Relaxed structures from a DFT study of interstitial O in a stack of amorphous HfO2 between TiN(001) electrodes

They can include metastable forms and reference structures, such as a clean host or a free molecule. Learned potentials proposed many of the starting structures, and made any amorphous part.

A periodic cell (Hf53N65O107Ti65), relaxed in r2SCAN:
290
Lattice="10.79 0 0 0 10.79 0 -0.3902 -0.1193 27.2244" pbc="T T T"
Ti 2.405 0.707 0.042
N 4.482 1.151 0.047
Ti 1.621 4.917 0.05
Ti 5.699 5.714 0.021
N 7.776 6.142 0.047
N 1.15 6.932 0.027
Ti 3.242 7.333 0.045
N 0.325 0.305 0.057
Ti 6.54 1.667 0.064
N 8.63 1.981 0.065
Ti 10.696 2.302 0.086
Ti 8.168 4.06 0.059
Ti 9.854 6.548 0.079
Ti 7.321 8.131 0.059
Ti 0.753 9.032 0.098
Ti 4.872 9.873 0.071
Ti 9.074 10.765 0.108
N 2.404 0.73 2.128
Ti 4.479 1.144 2.122
N 6.546 1.571 2.132
Ti 8.625 1.982 2.147
N 10.705 2.387 2.123
Ti 2.004 2.794 2.092
N 4.06 3.225 2.085
Ti 6.124 3.63 2.087
N 8.204 4.056 2.124
Ti 10.295 4.472 2.085
N 1.576 4.872 2.106
Ti 3.628 5.301 2.082
N 5.712 5.712 2.087
Ti 7.785 6.134 2.137
N 9.866 6.54 2.137
Ti 1.156 6.939 2.137
N 3.232 7.366 2.107
Ti 5.314 7.79 2.124
N 7.373 8.208 2.116
Ti 9.447 8.607 2.078
Ti 2.82 9.444 2.052
N 4.885 9.864 2.134
Ti 6.947 10.301 2.067
N 9.041 10.701 2.147
Ti 0.328 0.325 2.156
N 0.743 9.029 2.151
N 4.472 1.152 4.243
Ti 6.551 1.552 4.248
N 8.626 1.976 4.244
Ti 10.7 2.39 4.216
N 1.985 2.807 4.22
Ti 4.056 3.23 4.207
N 6.131 3.639 4.208
Ti 8.208 4.05 4.222
N 10.288 4.467 4.219
Ti 1.583 4.878 4.203
N 3.642 5.295 4.217
Ti 5.705 5.714 4.213
N 7.798 6.13 4.228
Ti 9.875 6.548 4.249
N 1.157 6.958 4.223
Ti 3.227 7.385 4.218
N 5.309 7.79 4.21
Ti 7.39 8.221 4.234
N 9.458 8.62 4.24
Ti 0.742 9.044 4.238
N 2.819 9.452 4.233
Ti 4.89 9.86 4.237
N 6.965 10.28 4.232
N 0.327 0.32 4.263
Ti 2.404 0.722 4.258
Ti 9.039 10.689 4.269
N 6.552 1.558 6.343
Ti 8.62 1.984 6.346
Ti 1.967 2.805 6.344
N 4.054 3.222 6.324
Ti 6.133 3.626 6.316
N 8.213 4.045 6.327
Ti 10.303 4.469 6.331
N 5.724 5.713 6.294
Ti 7.807 6.118 6.334
N 9.88 6.538 6.348
Ti 1.138 6.963 6.304
N 3.235 7.377 6.307
Ti 5.334 7.801 6.294
N 7.4 8.205 6.334
N 0.742 9.044 6.345
N 4.894 9.873 6.345
Ti 0.324 0.337 6.371
N 2.39 0.754 6.359
Ti 4.462 1.176 6.387
N 10.694 2.396 6.375
N 1.571 4.885 6.36
Ti 3.653 5.271 6.367
Ti 9.479 8.612 6.384
Ti 2.81 9.473 6.41
Ti 6.969 10.272 6.383
N 9.042 10.693 6.384
Ti 5.721 5.742 8.345
Ti 3.242 7.351 8.277
Ti 2.338 0.789 8.419
Ti 6.565 1.545 8.395
Ti 4.057 3.303 8.394
N 6.133 3.631 8.37
Ti 8.206 3.98 8.383
N 10.295 4.468 8.428
Ti 9.966 6.508 8.417
N 1.173 6.977 8.411
N 5.32 7.797 8.395
Ti 7.394 8.231 8.388
Ti 0.732 9.007 8.395
Ti 4.947 9.803 8.39
N 4.452 1.181 8.54
N 8.59 1.962 8.514
Ti -0.11 2.457 8.522
N 1.963 2.832 8.452
Ti 1.533 4.888 8.49
N 3.647 5.341 8.524
N 7.815 6.11 8.458
N 2.84 9.426 8.535
Ti 9.035 10.708 8.46
N 0.326 0.342 8.557
N 9.503 8.61 8.556
N 6.969 10.244 8.567
O 8.197 4.041 10.438
O 5.741 5.762 10.389
O 10.396 2.3 10.501
O 7.643 8.141 10.463
O 0.768 9.24 10.509
O 2.452 0.582 10.624
O 6.538 1.304 10.56
O 4.077 3.355 10.603
O 1.694 5.204 10.571
Hf 7.702 5.977 10.605
O 9.832 6.484 10.583
O 4.809 10.049 10.641
Hf 4.453 1.423 10.691
Hf 3.793 5.354 10.718
Hf 2.85 9.259 10.655
O 9.009 10.65 10.689
O 3.441 7.394 11.149
Hf 9.735 8.495 11.138
Hf 0.319 0.59 11.197
Hf 8.322 2.207 11.229
Hf 6.799 9.881 11.245
Hf 0.59 5.591 12.171
O 5.743 8.469 12.544
O 7.566 6.124 12.632
O 8.356 8.991 12.631
O 7.243 3.049 12.727
O 10.594 7.439 12.713
O 1.305 1.385 12.787
O 4.188 1.639 12.765
O 9.612 1.576 12.796
O 4.246 5.424 12.813
O 2.644 9.277 12.825
O -0.087 9.942 12.783
O 7.005 0.282 12.911
O 1.893 4.002 13.037
O 10.023 4.345 12.972
Hf 4.003 7.502 13.276
O 1.893 6.595 13.562
Hf 2.812 0.434 13.727
Hf 3.795 3.591 13.662
Hf 7.918 4.486 13.797
Hf 7.196 7.779 13.824
Hf 8.985 10.656 13.79
Hf 0.415 2.846 13.957
Hf 0.854 8.481 14.132
O 5.48 7.251 14.744
O 4.444 10.326 14.717
Hf 6.142 0.747 14.758
O 2.485 2.211 14.821
O 8.85 6.564 14.78
O 7.412 9.5 14.956
O 8.067 1.269 15.098
O 5.067 2.41 15.117
O 6.525 4.931 15.121
O 2.97 7.927 15.159
O 1.777 10.162 15.168
O 9.995 9.527 15.257
O 9.027 3.875 15.388
O 0.679 4.644 15.432
O -0.054 1.533 15.484
O 3.52 4.542 15.462
Hf 2.137 6.015 15.631
O 8.167 7.107 15.99
O 0.424 7.194 15.973
Hf 9.888 5.45 16.439
Hf 3.768 9.446 16.445
Hf 6.13 6.257 16.524
Hf 9.035 2.268 16.637
Hf 3.583 2.626 16.595
Hf 0.414 10.613 16.635
O 6.225 -0.058 16.716
Hf 8.032 9.508 16.915
O 3.263 0.681 17.062
O 4.688 7.742 17.19
O 9.305 0.358 17.304
O 7.394 2.411 17.694
O 10.237 3.641 17.675
O 2.148 6.316 17.708
O 1.979 9.293 17.708
O 4.97 5.126 17.816
O 7.604 5.255 17.778
O 4.965 2.456 18.028
O 2.387 3.549 17.999
O 7.126 7.86 17.951
O 10.111 9.07 17.976
O 0.987 1.066 18.132
O 10.039 6.358 18.322
Hf 0.79 7.696 18.451
O 4.494 9.904 18.476
Hf 5.975 0.775 18.679
Hf 6.384 3.814 18.714
O 7.598 10.376 18.816
Hf 3.267 5.185 18.995
Hf 2.668 0.107 19.055
Hf 0.679 2.856 19.132
Hf 5.318 8.1 19.123
Hf 8.273 6.495 19.428
Hf 9.52 10.359 19.587
O 9.721 1.589 19.741
O 3.775 7.005 19.98
O 6.827 2.072 20.087
O 6.343 6.618 20.131
O 0.7 10.047 20.113
O 4.428 1.003 20.209
O 8.639 8.471 20.201
O 4.684 4.177 20.25
O 7.582 4.513 20.291
O 1.947 1.622 20.426
O 2.034 4.324 20.416
O 1.138 7.071 20.358
O 10.318 3.809 20.542
O 5.964 9.376 20.603
O 3.057 9.631 20.75
Hf 8.528 2.775 20.869
O 9.333 6.243 21.206
Hf 3.438 2.817 21.501
Hf 0.414 5.363 21.485
Hf 5.739 5.345 21.7
Hf 1.496 -0.032 21.836
Hf 2.761 7.623 21.772
Hf 7.658 9.067 21.85
Hf 4.707 10.439 21.821
O 9.055 10.629 21.779
O 3.284 0.943 22.569
O 4.981 3.478 22.71
O 4.154 6.154 22.675
O 6.648 7.241 22.657
O 8.414 2.37 22.784
O 1.696 6.215 22.815
O 4.263 8.653 22.768
O 1.699 9.103 22.921
O 0.532 1.203 23.044
O 2.228 3.528 22.962
O 6.432 10.376 22.96
O 7.072 4.787 23.054
O 10.067 4.804 23.114
Hf 8.533 6.199 23.079
O 8.995 8.206 23.107
Hf 9.433 0.994 23.601
Hf 2.954 5.226 24.305
Hf 5.169 7.551 24.299
Hf 5.937 3.592 24.616
Hf 1.725 2.381 24.671
O 5.119 5.555 24.995
O 3.075 7.253 24.982
Hf 2.324 9.271 24.969
O 8.564 10.517 24.957
O 6.118 1.61 25.074
O 10.352 2.299 25.058
O 3.613 3.305 25.102
Hf 9.846 4.315 25.103
O 9.254 6.388 25.06
O 6.941 8.277 25.12
Hf 9.209 8.473 25.122
O 4.542 9.538 25.119
Hf 6.394 10.443 25.068
O 2.127 0.5 25.163
O 7.867 3.88 25.248
O 1.192 4.558 25.151
O 0.338 8.933 25.215
N 1.608 2.636 27.066
N 5.731 3.558 27.06
N 2.433 9.295 27.131
Ti 3.679 3.091 27.206
N 9.905 4.334 27.206
N 3.242 5.181 27.171
N 4.92 7.655 27.193
N 9.039 8.519 27.221
N 6.567 10.208 27.18

A periodic cell (Hf53N65O107Ti65), relaxed in r2SCAN:
290
Lattice="10.79 0 0 0 10.79 0 -0.3902 -0.1193 27.2244" pbc="T T T"
Ti 2.415 0.709 0.028
N 4.491 1.161 0.049
Ti 8.176 4.071 0.049
Ti 1.626 4.922 0.045
Ti 5.711 5.716 0.015
N 7.785 6.154 0.046
N 1.162 6.938 0.029
Ti 3.25 7.344 0.031
N 0.337 0.315 0.052
Ti 6.551 1.681 0.062
N 8.64 1.991 0.06
Ti 10.709 2.317 0.073
Ti 9.862 6.557 0.076
Ti 7.332 8.141 0.051
Ti 0.78 9.041 0.089
Ti 4.874 9.882 0.072
Ti 9.088 10.775 0.1
N 2.416 0.738 2.119
Ti 4.488 1.153 2.121
N 6.559 1.583 2.125
Ti 8.639 1.993 2.142
N 10.72 2.397 2.111
Ti 2.019 2.803 2.092
N 4.071 3.234 2.083
Ti 6.132 3.641 2.085
N 8.216 4.067 2.114
Ti 10.308 4.483 2.083
N 1.588 4.88 2.102
Ti 3.638 5.31 2.087
N 5.724 5.722 2.084
Ti 7.799 6.143 2.136
N 9.879 6.55 2.13
Ti 1.17 6.949 2.133
N 3.245 7.375 2.104
Ti 5.326 7.796 2.12
N 7.387 8.218 2.109
Ti 9.46 8.617 2.076
N 0.757 9.038 2.14
Ti 2.836 9.452 2.061
N 4.898 9.872 2.13
Ti 6.96 10.312 2.073
N 9.055 10.711 2.134
Ti 0.343 0.334 2.151
N 4.488 1.161 4.236
Ti 6.565 1.566 4.234
N 8.642 1.987 4.231
Ti 10.716 2.402 4.202
N 2 2.818 4.215
Ti 4.072 3.24 4.212
N 6.146 3.651 4.202
Ti 8.225 4.063 4.212
N 10.303 4.478 4.213
Ti 1.597 4.89 4.203
N 3.658 5.306 4.213
Ti 5.723 5.725 4.211
N 7.814 6.141 4.223
Ti 9.891 6.558 4.236
N 1.173 6.968 4.22
Ti 3.243 7.395 4.218
N 5.325 7.8 4.207
Ti 7.407 8.228 4.224
N 9.474 8.63 4.232
Ti 0.76 9.052 4.229
N 2.835 9.461 4.23
Ti 4.904 9.87 4.231
N 6.982 10.29 4.223
Ti 9.058 10.7 4.248
N 0.344 0.33 4.253
Ti 2.42 0.733 4.254
N 6.571 1.569 6.333
Ti 8.641 1.991 6.321
Ti 1.982 2.818 6.334
N 4.072 3.235 6.32
Ti 6.154 3.642 6.304
N 8.232 4.058 6.321
Ti 10.321 4.479 6.319
N 5.745 5.726 6.295
Ti 7.83 6.132 6.32
N 9.899 6.55 6.347
Ti 1.156 6.973 6.304
N 3.255 7.388 6.307
Ti 5.352 7.813 6.292
N 7.419 8.216 6.334
N 0.762 9.055 6.339
N 4.915 9.884 6.342
Ti 0.342 0.349 6.356
N 2.409 0.763 6.354
Ti 4.481 1.184 6.371
N -0.078 2.408 6.362
N 1.59 4.897 6.358
Ti 3.669 5.288 6.352
Ti 9.497 8.626 6.367
Ti 2.83 9.48 6.398
Ti 6.992 10.281 6.359
N 9.062 10.703 6.373
Ti 5.759 5.756 8.347
Ti 3.267 7.36 8.286
Ti 2.362 0.805 8.414
Ti 6.589 1.56 8.393
N 1.98 2.842 8.438
Ti 4.083 3.311 8.383
N 6.155 3.643 8.35
Ti 8.224 3.997 8.388
N 10.317 4.48 8.412
Ti 9.972 6.521 8.435
N 1.192 6.988 8.406
N 5.346 7.813 8.388
Ti 7.425 8.241 8.398
Ti 0.75 9.017 8.392
Ti 4.978 9.822 8.39
N 0.349 0.357 8.521
N 4.474 1.196 8.527
N 8.612 1.975 8.459
Ti -0.097 2.465 8.541
Ti 1.553 4.898 8.495
N 3.677 5.349 8.511
N 7.835 6.121 8.46
N 9.522 8.623 8.517
N 2.865 9.435 8.525
N 6.995 10.26 8.517
Ti 9.053 10.718 8.473
O 8.212 4.046 10.39
O 5.773 5.77 10.363
O 6.542 1.354 10.5
O 10.392 2.315 10.456
O 4.102 3.357 10.549
O 1.738 5.204 10.549
O 9.829 6.511 10.541
O 7.677 8.146 10.467
O 0.802 9.254 10.473
O 2.478 0.606 10.586
O 4.838 10.061 10.62
O 9.065 10.628 10.626
Hf 4.483 1.43 10.707
Hf 3.833 5.358 10.736
Hf 7.738 5.971 10.686
Hf 2.874 9.278 10.664
O 3.494 7.411 11.095
Hf 0.341 0.629 11.2
Hf 9.759 8.533 11.155
Hf 8.283 2.221 11.297
Hf 6.81 9.822 11.342
Hf 0.663 5.576 12.184
O 5.814 8.559 12.603
O 7.256 3.161 12.682
O 7.568 6.16 12.662
O -0.114 7.449 12.65
O 8.436 9.018 12.688
O -0.026 9.981 12.728
O 7.12 0.413 12.799
O 1.342 1.435 12.767
O 4.242 1.645 12.774
O 9.64 1.582 12.751
O 10.113 4.286 12.844
O 4.291 5.414 12.785
O 2.66 9.322 12.795
O 1.954 4.013 13.054
Hf 4.13 7.522 13.277
O 1.952 6.61 13.562
Hf 3.839 3.622 13.706
Hf 2.806 0.487 13.774
Hf 9.098 -0.047 13.905
Hf 8 4.524 13.899
Hf 0.395 2.887 13.997
Hf 7.449 7.754 14.023
Hf 0.961 8.528 14.005
Hf 6.144 0.773 14.607
O 5.564 7.125 14.618
O 8.99 6.207 14.75
O 4.459 10.333 14.663
O 2.442 2.223 14.87
O 7.451 9.756 14.883
O 7.966 1.421 15.053
O 5.023 2.387 15.127
O 3.089 7.938 15.134
O 10.145 9.341 15.102
O 9.283 3.664 15.248
O 6.551 4.792 15.182
O 1.856 10.162 15.207
O -0.186 1.272 15.301
O 0.791 4.625 15.399
O 3.591 4.561 15.5
Hf 2.208 6.052 15.629
O 0.51 7.13 16.117
O 7.59 7.647 16.065
Hf 9.933 5.424 16.324
Hf 6.148 6.263 16.461
Hf 3.863 9.499 16.459
Hf 9.035 2.168 16.628
Hf 3.577 2.624 16.615
Hf 0.353 10.429 16.593
O 6.006 10.674 16.718
Hf 7.686 9.485 16.959
O 9.179 0.178 17.141
O 3.339 0.697 17.164
O 4.815 7.826 17.156
O 7.383 2.428 17.631
O 10.242 3.545 17.633
O 7.657 5.326 17.677
O 2.32 6.318 17.71
O 1.998 9.253 17.7
O 5.027 5.239 17.925
O 0.923 0.991 18.03
O 2.365 3.538 18.01
O 10.18 9.03 17.998
O 4.96 2.562 18.051
O 10.046 6.292 18.299
O 7.128 7.921 18.345
Hf 0.811 7.579 18.355
O 4.46 9.855 18.587
Hf 5.863 0.829 18.692
Hf 6.455 3.861 18.674
O 7.502 10.465 18.882
Hf 2.594 0.025 19.046
Hf 3.3 5.137 19.026
Hf 0.652 2.791 19.071
Hf 5.301 8.03 19.188
Hf 8.287 6.51 19.397
Hf 9.495 10.301 19.499
O 9.669 1.55 19.621
O 6.797 2.117 20.053
O 3.797 6.913 20.105
O 0.664 10.093 20.127
O 7.756 4.479 20.153
O 6.377 6.518 20.235
O 4.429 1.008 20.274
O 4.711 4.139 20.294
O 1.159 7.008 20.321
O 8.705 8.522 20.273
O 1.938 1.59 20.388
O 2.083 4.285 20.468
O 10.376 3.714 20.567
O 5.904 9.263 20.715
Hf 8.534 2.73 20.815
O 3.007 9.61 20.791
O 9.358 6.244 21.205
Hf 3.418 2.8 21.479
Hf 0.418 5.318 21.469
Hf 5.649 5.363 21.733
Hf 1.441 -0.019 21.835
Hf 2.7 7.612 21.776
Hf 4.657 10.421 21.85
O 9.031 10.692 21.823
Hf 7.654 9.11 21.859
O 3.229 0.936 22.595
O 4.12 6.196 22.744
O 6.605 7.283 22.743
O 8.4 2.418 22.77
O 4.925 3.491 22.757
O 1.662 6.203 22.829
O 4.117 8.699 22.905
O 1.584 9.103 22.922
O 2.213 3.527 22.979
O 7.052 4.797 23.012
Hf 8.52 6.202 23.038
O 6.391 10.407 22.983
O 0.509 1.245 23.051
O 10.053 4.802 23.114
O 8.975 8.212 23.109
Hf 9.397 1.026 23.579
Hf 2.945 5.216 24.305
Hf 5.174 7.557 24.327
Hf 1.71 2.37 24.636
Hf 5.933 3.6 24.595
Hf 2.354 9.267 24.882
O 5.127 5.555 25.019
O 9.258 6.402 25.047
O 3.051 7.244 25.034
O 8.569 10.529 24.963
O 6.129 1.626 25.094
O 10.358 2.317 25.078
O 3.604 3.304 25.123
Hf 9.846 4.329 25.081
Hf 9.23 8.481 25.101
Hf 6.405 10.456 25.068
O 2.127 0.492 25.166
O 7.864 3.904 25.243
O 1.188 4.554 25.164
O 6.952 8.304 25.155
O 0.365 8.927 25.233
O 4.555 9.556 25.173
N 1.615 2.641 27.086
N 5.738 3.566 27.07
N 2.446 9.301 27.112
Ti 3.681 3.095 27.193
N 9.91 4.348 27.201
N 3.249 5.187 27.185
N 4.933 7.66 27.193
N 9.056 8.528 27.21
N 6.577 10.222 27.189

A periodic cell (Hf53N65O107Ti65), relaxed in r2SCAN:
290
Lattice="10.79 0 0 0 10.79 0 -0.3902 -0.1193 27.2244" pbc="T T T"
Ti 2.385 0.727 0.036
Ti 5.685 5.74 0.021
N 1.127 6.96 0.033
Ti 3.216 7.374 0.042
Ti 9.056 0.005 0.098
N 0.304 0.334 0.055
N 4.458 1.184 0.054
Ti 6.519 1.699 0.065
N 8.608 2.012 0.063
Ti 10.673 2.336 0.082
Ti 8.143 4.092 0.062
Ti 1.585 4.946 0.055
N 7.754 6.176 0.053
Ti 9.829 6.57 0.083
Ti 7.306 8.171 0.057
Ti 0.746 9.06 0.086
Ti 4.847 9.912 0.071
N 2.381 0.761 2.12
Ti 4.454 1.181 2.126
N 6.524 1.608 2.127
Ti 8.604 2.013 2.145
N 10.684 2.418 2.118
Ti 1.982 2.826 2.099
N 4.035 3.259 2.086
Ti 6.097 3.668 2.09
N 8.181 4.091 2.122
Ti 10.273 4.505 2.088
N 1.552 4.905 2.109
Ti 3.603 5.335 2.082
N 5.688 5.747 2.093
Ti 7.762 6.171 2.143
N 9.844 6.574 2.133
Ti 1.136 6.974 2.139
N 3.21 7.399 2.108
Ti 5.292 7.819 2.125
N 7.353 8.243 2.114
Ti 9.427 8.642 2.078
N 0.722 9.06 2.141
Ti 2.801 9.474 2.067
N 4.864 9.897 2.13
Ti 6.927 10.335 2.073
N 9.02 10.733 2.134
Ti 0.306 0.355 2.152
N 4.45 1.189 4.235
Ti 6.528 1.594 4.237
N 8.603 2.014 4.234
Ti 10.676 2.428 4.209
N 1.962 2.846 4.215
Ti 4.034 3.268 4.211
N 6.108 3.678 4.207
Ti 8.186 4.09 4.217
N 10.265 4.503 4.218
Ti 1.561 4.915 4.207
N 3.621 5.334 4.221
Ti 5.684 5.751 4.216
N 7.775 6.167 4.231
Ti 9.851 6.584 4.24
N 1.136 6.993 4.226
Ti 3.207 7.417 4.217
N 5.286 7.827 4.212
Ti 7.37 8.253 4.226
N 9.435 8.655 4.234
Ti 0.721 9.076 4.236
N 2.796 9.486 4.23
Ti 4.865 9.899 4.235
N 6.944 10.317 4.222
N 0.305 0.356 4.253
Ti 2.38 0.762 4.253
Ti 9.019 10.724 4.251
N 6.529 1.598 6.331
Ti 8.597 2.021 6.324
Ti 1.943 2.853 6.328
N 4.031 3.271 6.322
Ti 6.111 3.673 6.309
N 8.19 4.087 6.325
Ti 10.279 4.511 6.323
N 5.703 5.756 6.308
Ti 7.785 6.159 6.327
Ti 1.127 6.998 6.31
N 3.214 7.417 6.321
Ti 5.298 7.837 6.298
N 7.375 8.242 6.336
N 0.722 9.08 6.339
N 4.873 9.91 6.335
Ti 0.302 0.375 6.355
N 2.369 0.787 6.351
Ti 4.442 1.212 6.363
N 10.671 2.437 6.361
N 1.548 4.927 6.363
Ti 3.627 5.338 6.379
N 9.858 6.579 6.35
Ti 9.459 8.651 6.371
Ti 2.789 9.492 6.391
Ti 6.953 10.309 6.356
N 9.022 10.73 6.369
Ti 2.314 0.856 8.403
Ti 6.545 1.59 8.388
N 1.936 2.873 8.436
Ti 4.04 3.339 8.379
N 6.112 3.675 8.359
Ti 8.182 4.034 8.393
N 10.269 4.508 8.414
Ti 5.725 5.788 8.369
Ti 9.923 6.541 8.44
N 1.142 7.01 8.405
Ti 3.221 7.385 8.373
N 5.31 7.845 8.385
Ti 7.373 8.264 8.396
Ti 0.713 9.043 8.386
Ti 4.936 9.86 8.374
N 0.305 0.388 8.521
N 4.43 1.243 8.51
N 8.566 2.007 8.467
Ti 10.649 2.494 8.521
Ti 1.502 4.922 8.5
N 3.632 5.36 8.523
N 7.793 6.149 8.48
N 9.479 8.652 8.539
N 2.817 9.484 8.499
N 6.952 10.291 8.51
Ti 9.005 10.751 8.462
O 8.18 4.078 10.398
O 5.735 5.813 10.42
O 2.418 0.672 10.546
O 6.5 1.371 10.51
O 10.354 2.349 10.456
O 9.803 6.54 10.528
O 7.609 8.166 10.459
O 0.766 9.257 10.458
O 4.781 10.136 10.521
O 4.055 3.392 10.58
O 1.653 5.177 10.606
O 3.299 7.404 10.63
Hf 2.861 9.313 10.641
O 9.017 10.677 10.585
Hf 4.427 1.466 10.685
Hf 3.761 5.403 10.696
Hf 7.701 5.992 10.736
Hf 9.672 8.591 11.065
Hf 0.317 0.664 11.162
Hf 8.262 2.236 11.257
Hf 6.734 9.856 11.322
Hf 0.571 5.587 12.216
O 5.539 8.656 12.386
O 8.351 9.071 12.625
O -0.127 9.988 12.631
O 9.573 1.575 12.742
O 7.238 3.164 12.678
O 7.803 6.132 12.728
O 10.373 7.432 12.72
O 2.544 9.418 12.709
O 7.045 0.402 12.827
O 1.29 1.403 12.791
O 4.171 1.631 12.768
O 4.313 5.46 12.816
O 10.131 4.212 12.873
O 1.959 4.018 13.117
Hf 4.61 7.411 13.506
O 1.764 6.673 13.63
Hf 3.827 3.618 13.671
Hf 2.778 0.45 13.772
Hf 0.914 8.6 13.761
Hf 9.027 -0.024 13.9
Hf 8.066 4.417 13.938
Hf 0.382 2.836 14.072
Hf 8.288 7.675 14.157
O 6.223 7.181 14.53
Hf 6.09 0.732 14.617
O 4.422 10.284 14.658
O 9.235 5.973 14.83
O 2.351 2.123 14.928
O 7.49 9.668 14.931
O 10.08 9.118 14.953
O 7.908 1.381 15.08
O 4.959 2.338 15.111
O 3.501 7.706 15.238
O 1.817 9.983 15.158
O 10.501 1.056 15.289
O 9.35 3.472 15.276
O 6.655 4.727 15.262
O 0.867 4.478 15.488
O 3.609 4.504 15.495
Hf 2.229 6.012 15.608
O 8.117 7.604 16.199
O 0.589 6.932 16.344
Hf 10.039 5.206 16.515
Hf 6.555 6.314 16.46
Hf 3.981 9.42 16.485
Hf 3.51 2.596 16.583
Hf 0.327 10.2 16.578
O 5.941 -0.015 16.67
Hf 8.995 1.981 16.68
O 5.497 8.137 16.917
Hf 7.456 9.373 16.987
O 9.128 -0.064 17.177
O 3.592 0.721 17.343
O 7.246 2.386 17.565
O 10.212 3.371 17.633
O 7.948 5.241 17.63
O 2.077 9.177 17.619
O 2.639 6.283 17.729
O 0.975 0.835 17.915
O 2.248 3.505 17.951
O 4.806 3.091 18.066
O 5.354 5.678 18.083
O 10.366 8.882 18.083
Hf 1.013 7.425 18.384
O 7.323 7.768 18.417
O 10.307 6.052 18.483
Hf 5.879 0.949 18.579
O 4.398 9.52 18.582
Hf 6.613 3.959 18.717
Hf 3.54 4.866 18.915
O 7.352 10.444 18.894
Hf 0.682 2.617 19.039
Hf 2.658 10.69 19.036
Hf 5.431 7.784 19.155
O 9.63 1.466 19.439
Hf 9.511 10.191 19.434
Hf 8.533 6.459 19.462
O 6.815 2.188 19.989
O 8.119 4.374 20.029
O 4.505 0.867 20.123
O 0.633 10.135 20.16
O 2.028 1.536 20.317
O 4.908 4.133 20.339
O 6.658 6.366 20.339
O 4.006 6.736 20.269
O 8.773 8.494 20.31
O 1.302 6.943 20.372
O 2.292 4.28 20.466
O -0.225 3.477 20.66
O 5.913 9.032 20.727
Hf 8.62 2.611 20.786
O 2.994 9.539 20.785
O 9.551 6.214 21.247
Hf 3.439 2.815 21.545
Hf 0.545 5.176 21.523
O 8.977 -0.051 21.773
Hf 1.484 -0.031 21.837
Hf 5.585 5.449 21.783
Hf 2.738 7.553 21.793
Hf 4.696 10.329 21.755
Hf 7.656 9.093 21.859
O 3.308 0.916 22.509
O 8.415 2.418 22.761
O 4.864 3.562 22.81
O 6.59 7.288 22.808
O 1.666 6.174 22.888
O 4.092 6.233 22.881
O 4.128 8.714 22.922
O 1.597 9.098 22.931
O 6.383 10.402 22.942
O 0.518 1.214 23.047
O 2.141 3.509 22.958
O 7.05 4.794 22.972
Hf 8.546 6.166 23.001
O 10.059 4.734 23.123
O 8.97 8.196 23.095
Hf 9.398 1.016 23.563
Hf 2.925 5.257 24.408
Hf 5.162 7.583 24.366
Hf 5.917 3.63 24.619
Hf 1.664 2.392 24.663
Hf 2.327 9.288 24.884
O 8.543 10.536 24.945
O 9.231 6.397 25.021
Hf 6.38 10.483 25.049
O 6.098 1.649 25.088
O 10.328 2.314 25.077
O 3.556 3.319 25.133
Hf 9.812 4.327 25.089
O 5.13 5.574 25.071
O 3.021 7.276 25.084
Hf 9.197 8.479 25.093
O 2.116 0.516 25.16
O 7.833 3.921 25.25
O 1.146 4.561 25.182
O 6.943 8.342 25.173
O 0.333 8.95 25.231
O 4.534 9.584 25.183
N 1.579 2.658 27.094
N 5.705 3.585 27.075
N 2.414 9.327 27.12
Ti 3.646 3.113 27.202
N 9.876 4.364 27.211
N 3.211 5.212 27.164
N 4.906 7.686 27.198
N 9.028 8.546 27.207
N 6.547 10.251 27.178
